Relaxed point defects in CdSbP (C2)

Each is one defect in a periodic cell, named by the atoms that it adds and removes. Nearby atoms may have rearranged, and its site needn't be the most stable one. Unless it was free, the lattice is the bulk crystal's, which may come from another functional.

P in place of one Cd atom (Cd15P17Sb16, charge -1), loosely relaxed in r2SCAN+rVV10:
48
Lattice="0 11.4946 0 -0.227 0 -11.54 -9.3845 5.7473 5.8299" pbc="T T T"
Sb -0.802 7.852 -10.205
P -1.182 4.037 -9.208
Cd -3.759 9.199 -8.65
Sb -6.593 7.611 -7.019
Sb -1.872 7.616 -7.037
Sb -4.246 13.4 -6.967
P -3.071 4.124 -6.718
P -5.397 9.842 -6.705
P -0.653 9.82 -6.666
P -7.812 15.588 -6.666
Cd -0.149 5.637 -5.882
Cd -4.883 5.681 -5.793
Cd -7.213 11.513 -5.75
Cd -2.518 11.471 -5.703
P -9.035 9.756 -4.934
P -2.004 4.078 -4.802
P -4.35 9.816 -4.768
P -6.724 4.107 -4.741
Sb -0.746 1.866 -4.514
Sb -7.837 7.565 -4.482
Sb -3.122 7.59 -4.495
Sb -5.502 13.384 -4.411
Cd -1.271 9.222 -2.911
Cd -3.628 3.567 -2.828
Cd -5.923 9.03 -2.791
Cd -8.359 15.198 -2.773
Sb -9.001 7.587 -1.288
Sb -1.767 2.013 -1.22
Sb -3.977 7.541 -1.193
Sb -6.536 13.419 -1.172
P -0.476 4.214 -1.127
P -7.685 9.764 -0.979
P -5.283 4.117 -0.868
P -2.886 9.839 -0.944
Cd -4.826 11.378 -0.347
Cd -0.021 0.044 -0.086
Cd -7.188 5.787 -0.106
Cd -2.296 5.74 0.77
P -6.588 9.792 0.927
P -1.867 10.009 1.006
P -4.347 4.165 1.092
P -8.936 15.546 1.075
Sb -5.365 7.586 1.28
Sb -7.796 13.273 1.36
Sb -2.664 2.236 1.457
Cd -8.226 9.229 2.857
Cd -5.948 14.884 2.977
Sb -8.826 13.377 4.607

P in place of one Cd atom (Cd15P17Sb16, charge -3), loosely relaxed in r2SCAN+rVV10:
48
Lattice="0 11.4946 0 -0.227 0 -11.54 -9.3845 5.7473 5.8299" pbc="T T T"
Sb -0.802 7.791 -10.295
Cd -3.767 9.292 -8.696
P -1.661 4.229 -8.144
Sb -1.857 7.873 -7.102
Sb -4.247 13.351 -7.054
Sb -6.621 7.664 -7.033
P -7.79 15.572 -6.757
P -5.416 9.883 -6.738
P -0.618 10.043 -6.726
P -3.17 4.113 -6.601
Cd -0.176 5.615 -6.49
Cd -4.939 5.795 -5.727
Cd -7.27 11.432 -5.627
Cd -2.526 11.532 -5.641
P -6.717 4.097 -4.828
P -4.353 9.834 -4.805
P -9.098 9.857 -4.781
P -1.997 4.143 -4.739
Sb -3.061 7.64 -4.577
Sb -0.714 1.944 -4.549
Sb -7.87 7.651 -4.463
Sb -5.495 13.371 -4.503
Cd -1.22 9.253 -2.915
Cd -3.599 3.493 -2.833
Cd -5.807 8.936 -2.784
Cd -8.341 15.099 -2.816
Sb -1.707 1.963 -1.273
Sb -8.932 7.642 -1.328
Sb -6.526 13.349 -1.289
Sb -3.878 7.479 -1.228
P -5.298 4.061 -0.951
P -0.485 4.197 -1.016
P -7.512 9.751 -1.01
P -2.941 9.846 -1.038
Cd -7.115 5.808 -0.186
Cd -4.72 11.534 0.125
P -6.524 9.76 0.935
P -1.86 9.941 0.89
P -4.297 3.984 0.981
P -8.91 15.603 1.012
Sb -7.91 13.248 1.193
Sb -2.903 1.856 1.3
Cd -2.234 5.523 1.316
Sb -5.271 7.553 1.26
Cd -6.002 14.803 2.817
Cd -8.23 9.333 2.887
Sb -8.789 13.339 4.531
Cd -9.364 5.78 5.778

P in place of one Cd atom (Cd15P17Sb16, charge -5), loosely relaxed in r2SCAN+rVV10:
48
Lattice="0 11.4946 0 -0.227 0 -11.54 -9.3845 5.7473 5.8299" pbc="T T T"
Sb -1.161 8.166 -10.346
Cd -3.615 9.649 -8.81
Cd -1.397 3.958 -8.678
Sb -1.984 7.581 -7.087
Sb -4.182 13.332 -7.019
Sb -6.708 7.562 -6.944
P -0.647 9.768 -6.839
P -5.396 9.763 -6.675
P -7.735 15.279 -6.695
P -3.033 4.071 -6.633
Cd -0.231 5.681 -5.883
Cd -2.482 11.355 -5.788
Cd -4.874 5.742 -5.732
Cd -7.155 11.454 -5.749
P -6.711 4.059 -4.755
P -1.997 4.04 -4.692
P -4.359 9.8 -4.747
P -8.95 9.907 -4.683
Sb -5.426 13.363 -4.461
Sb -0.774 1.803 -4.428
Sb -8.012 7.556 -4.428
Sb -3.05 7.611 -4.45
Cd -1.091 9.564 -2.887
Cd -8.364 14.632 -2.874
Cd -6.005 8.844 -2.811
Cd -3.61 3.399 -2.688
Sb -9.04 7.629 -1.205
Sb -6.446 13.193 -1.213
Sb -1.688 2.072 -1.114
Sb -3.89 7.854 -1.111
P -2.904 10.283 -1.099
P -5.466 4.054 -0.956
P -7.73 9.814 -0.894
P -0.532 4.373 -0.838
Cd -7.168 5.818 -0.001
P -1.161 10.643 0.27
Cd -4.605 11.316 0.645
Cd -2.388 5.745 0.796
P -8.936 15.509 0.882
P -4.472 4.117 0.993
P -6.749 9.815 1.064
Sb -5.392 7.655 1.315
Sb -7.819 13.254 1.275
Sb -2.979 2.069 1.357
Cd -5.932 14.772 2.906
Cd -8.346 9.235 3.073
Sb -8.903 13.146 4.606
P -8.967 16.867 4.561

P in place of one Cd atom (Cd15P17Sb16, charge +2, atomic moments summing to 0.5 μB), loosely relaxed in r2SCAN+rVV10:
48
Lattice="0 11.4946 0 -0.227 0 -11.54 -9.3845 5.7473 5.8299" pbc="T T T"
Sb -0.806 7.732 -10.273
Cd -1.355 3.456 -8.601
Cd -3.763 9.17 -8.554
Sb -6.631 7.507 -7.1
Sb -1.85 7.683 -7.004
Sb -4.305 13.418 -7.01
P -3.029 4.104 -6.715
P -5.562 9.807 -6.713
P -0.676 9.91 -6.726
P -7.795 15.613 -6.608
Cd -2.588 11.475 -5.751
Cd -4.831 5.735 -5.701
Cd -0.115 5.755 -5.72
Cd -7.355 11.435 -5.641
P -1.934 4.082 -4.805
P -9.128 9.638 -4.773
P -4.44 9.824 -4.821
P -6.699 4.127 -4.693
Sb -8.024 7.308 -4.605
Sb -0.769 1.826 -4.519
Sb -3.123 7.665 -4.47
Sb -5.539 13.364 -4.46
Cd -3.66 3.624 -2.941
Cd -1.223 9.368 -2.904
Cd -8.364 15.035 -2.763
Cd -5.877 9.532 -2.71
Sb -1.833 1.827 -1.239
Sb -8.855 7.6 -1.224
Sb -4.008 7.712 -1.241
Sb -6.476 13.413 -1.23
P -0.539 4.005 -0.997
P -2.882 9.987 -0.989
P -5.223 4.111 -0.938
P -7.694 9.849 -0.934
P -0.02 11.338 -0.235
Cd -7.065 5.735 0.047
Cd -2.304 5.742 0.051
Cd -4.813 11.502 0.166
P -1.659 10.043 0.873
P -4.136 4.076 0.984
P -6.617 9.822 0.988
P -8.947 15.645 1.004
Sb -5.307 7.651 1.266
Sb -7.739 13.423 1.311
Sb -2.987 13.314 1.356
Cd -8.269 9.172 2.895
Cd -5.849 15.018 2.89
Sb -8.793 13.409 4.538

P in place of one Cd atom (Cd15P17Sb16, charge -2, atomic moments summing to 0.5 μB), loosely relaxed in r2SCAN+rVV10:
48
Lattice="0 11.4946 0 -0.227 0 -11.54 -9.3845 5.7473 5.8299" pbc="T T T"
Sb -0.802 7.741 -10.342
Cd -3.751 9.264 -8.725
P -1.664 4.398 -8.091
Sb -1.897 7.783 -7.097
Sb -4.233 13.352 -7.068
Sb -6.615 7.659 -7.046
P -5.379 9.869 -6.763
P -0.64 9.959 -6.761
P -7.802 15.566 -6.748
P -3.172 4.116 -6.567
Cd -7.23 11.431 -5.662
Cd -2.497 11.517 -5.663
Cd -4.981 5.8 -5.648
P -6.735 4.067 -4.817
P -4.328 9.825 -4.823
P -9.071 9.879 -4.792
P -1.987 4.149 -4.716
Sb -3.065 7.616 -4.55
Sb -0.71 1.943 -4.54
Sb -7.864 7.669 -4.487
Sb -5.475 13.362 -4.504
Cd -1.222 9.248 -2.91
Cd -3.602 3.5 -2.811
Cd -5.817 8.935 -2.805
Cd -8.363 15.008 -2.832
Sb -1.697 1.97 -1.264
Sb -8.971 7.714 -1.324
Sb -6.505 13.365 -1.291
Sb -3.901 7.484 -1.236
P -5.324 4.104 -0.961
P -0.477 4.203 -1.02
P -7.509 9.778 -1.014
P -2.938 9.839 -1.037
Cd -9.501 11.39 -0.463
Cd -7.186 5.823 -0.132
Cd -4.709 11.521 0.104
P -6.528 9.779 0.93
P -1.845 9.908 0.883
P -4.321 3.992 0.97
P -8.945 15.583 0.985
Cd -2.251 5.494 1.186
Sb -5.3 7.558 1.243
Sb -7.865 13.278 1.2
Sb -2.925 1.866 1.289
Cd -8.217 9.345 2.891
Cd -5.978 14.857 2.854
Sb -8.772 13.322 4.496
Cd -9.361 5.775 5.793

P in place of one Cd atom (Cd15P17Sb16, charge -4, atomic moments summing to 0.5 μB), loosely relaxed in r2SCAN+rVV10:
48
Lattice="0 11.4946 0 -0.227 0 -11.54 -9.3845 5.7473 5.8299" pbc="T T T"
Sb -1.002 7.971 -10.34
Cd -3.558 9.786 -8.831
Cd -1.368 3.579 -8.585
Sb -2.006 7.606 -7.061
Sb -4.224 13.34 -7.004
Sb -6.731 7.57 -6.921
P -0.643 9.777 -6.832
P -3.051 4.078 -6.65
P -5.417 9.759 -6.662
P -7.686 15.304 -6.691
Cd -0.233 5.721 -5.857
Cd -7.201 11.401 -5.753
Cd -2.507 11.369 -5.827
Cd -4.856 5.779 -5.658
P -6.679 4.045 -4.741
P -1.988 4.033 -4.726
P -4.381 9.818 -4.732
P -9.105 9.945 -4.664
Sb -0.777 1.789 -4.435
Sb -8.093 7.594 -4.431
Sb -3.033 7.653 -4.402
Sb -5.451 13.317 -4.438
Cd -6.123 8.968 -2.87
Cd -1.074 9.645 -2.87
Cd -8.317 14.737 -2.83
Cd -3.598 3.337 -2.737
Sb -8.962 7.593 -1.166
Sb -6.397 13.28 -1.172
Sb -1.724 1.951 -1.132
Sb -4.043 7.908 -1.139
P -2.906 10.23 -1.037
P -5.349 4.111 -0.933
P -0.608 4.259 -0.864
P -7.744 9.821 -0.868
Cd -7.089 5.802 0.104
Cd -2.449 5.876 0.134
P -1.213 10.421 0.418
Cd -4.7 11.362 0.545
P -8.922 15.546 0.888
P -4.292 4.177 1.007
P -6.763 9.836 1.094
Sb -7.791 13.31 1.3
Sb -2.992 2.011 1.351
Sb -5.376 7.7 1.379
Cd -5.869 14.856 2.875
Cd -8.368 9.209 3.062
Sb -8.796 13.166 4.552
P -9.008 16.824 4.677

One Cd vacancy (Cd31P32Sb32, charge -2), relaxed in r2SCAN+rVV10:
95
Lattice="9.271 0 -11.5999 -9.498 -11.4946 0.0599 -9.498 11.4946 0.0599" pbc="T T T"
Cd -0.223 -11.463 -11.537
Cd -2.566 -5.777 -11.472
Cd 2.103 -5.795 -11.465
Cd -0.223 0.023 -11.527
Cd 4.586 0.102 -11.386
P -2.065 -1.61 -10.559
P 2.701 -1.604 -10.589
P 0.311 4.134 -10.577
P -2.058 9.871 -10.572
P -4.406 -7.39 -10.522
P 0.233 -7.314 -10.544
P -6.811 -1.628 -10.53
P -4.43 4.127 -10.545
Sb -0.847 -3.829 -10.27
Sb 3.897 -3.837 -10.312
Sb -3.221 1.902 -10.255
Sb 1.533 1.917 -10.287
Sb -0.846 7.65 -10.273
Sb -5.596 -3.847 -10.239
Sb 6.384 1.936 -10.239
Sb -8.038 1.973 -10.221
Cd 1.022 -2.222 -8.667
Cd 3.418 3.513 -8.661
Cd -8.478 -2.218 -8.593
Cd -3.734 -2.231 -8.627
Cd -6.13 3.509 -8.636
Cd -1.356 3.514 -8.648
Cd -3.736 9.275 -8.648
Sb -9.096 1.948 -7.064
Sb -4.176 -9.516 -7.018
Sb -6.615 -3.836 -6.992
Sb -1.866 -3.832 -7.029
Sb -4.245 1.919 -7.015
Sb 0.509 1.902 -7.047
Sb -6.614 7.653 -7.002
Sb -1.869 7.653 -7.031
P -2.95 -7.311 -6.744
P -10.151 -1.626 -6.663
P -5.414 -1.609 -6.709
P -0.645 -1.617 -6.729
P -7.797 4.108 -6.712
P -3.021 4.131 -6.717
P 1.72 4.123 -6.749
P -5.394 9.867 -6.705
Cd -7.303 0.106 -5.916
Cd -4.823 -5.792 -5.82
Cd -0.14 -5.774 -5.811
Cd -2.49 0.022 -5.764
Cd 2.279 0.02 -5.775
Cd -9.608 -5.731 -5.694
Cd -11.989 0.032 -5.697
Cd -4.877 5.749 -5.715
P -6.696 -7.36 -4.766
P -4.339 -1.593 -4.785
P 0.43 -1.615 -4.801
P -6.718 4.112 -4.783
P -1.946 4.122 -4.791
P -4.324 9.875 -4.776
P -9.064 -1.596 -4.743
P -11.49 4.156 -4.701
Sb -5.474 -9.577 -4.483
Sb -7.861 -3.823 -4.456
Sb -3.135 -3.82 -4.498
Sb -10.238 1.938 -4.464
Sb -5.506 1.889 -4.481
Sb -0.734 1.897 -4.5
Sb -7.874 7.645 -4.469
Sb -3.112 7.653 -4.49
Cd -8.357 -7.955 -2.853
Cd -5.994 -2.193 -2.851
Cd -1.262 -2.239 -2.881
Cd -3.632 3.474 -2.875
Cd -10.72 -2.239 -2.814
Cd -13.126 3.54 -2.78
Cd -8.352 3.473 -2.825
Cd -5.986 9.221 -2.845
Sb -13.598 -3.853 -1.168
Sb -8.852 -3.821 -1.202
Sb -4.13 -3.824 -1.249
Sb -16.009 1.92 -1.155
Sb -11.252 1.899 -1.202
Sb -6.476 1.897 -1.217
Sb -1.751 1.935 -1.241
Sb -8.871 7.652 -1.212
P -2.919 -1.605 -0.952
P -9.99 -7.348 -0.931
P -12.409 -1.617 -0.889
P -7.645 -1.598 -0.913
P -14.786 4.131 -0.865
P -10.035 4.118 -0.902
P -5.258 4.113 -0.912
P -7.655 9.869 -0.919
Cd -7.107 5.749 0.028
Cd -14.263 0.019 0.086
Cd -11.876 5.762 0.058
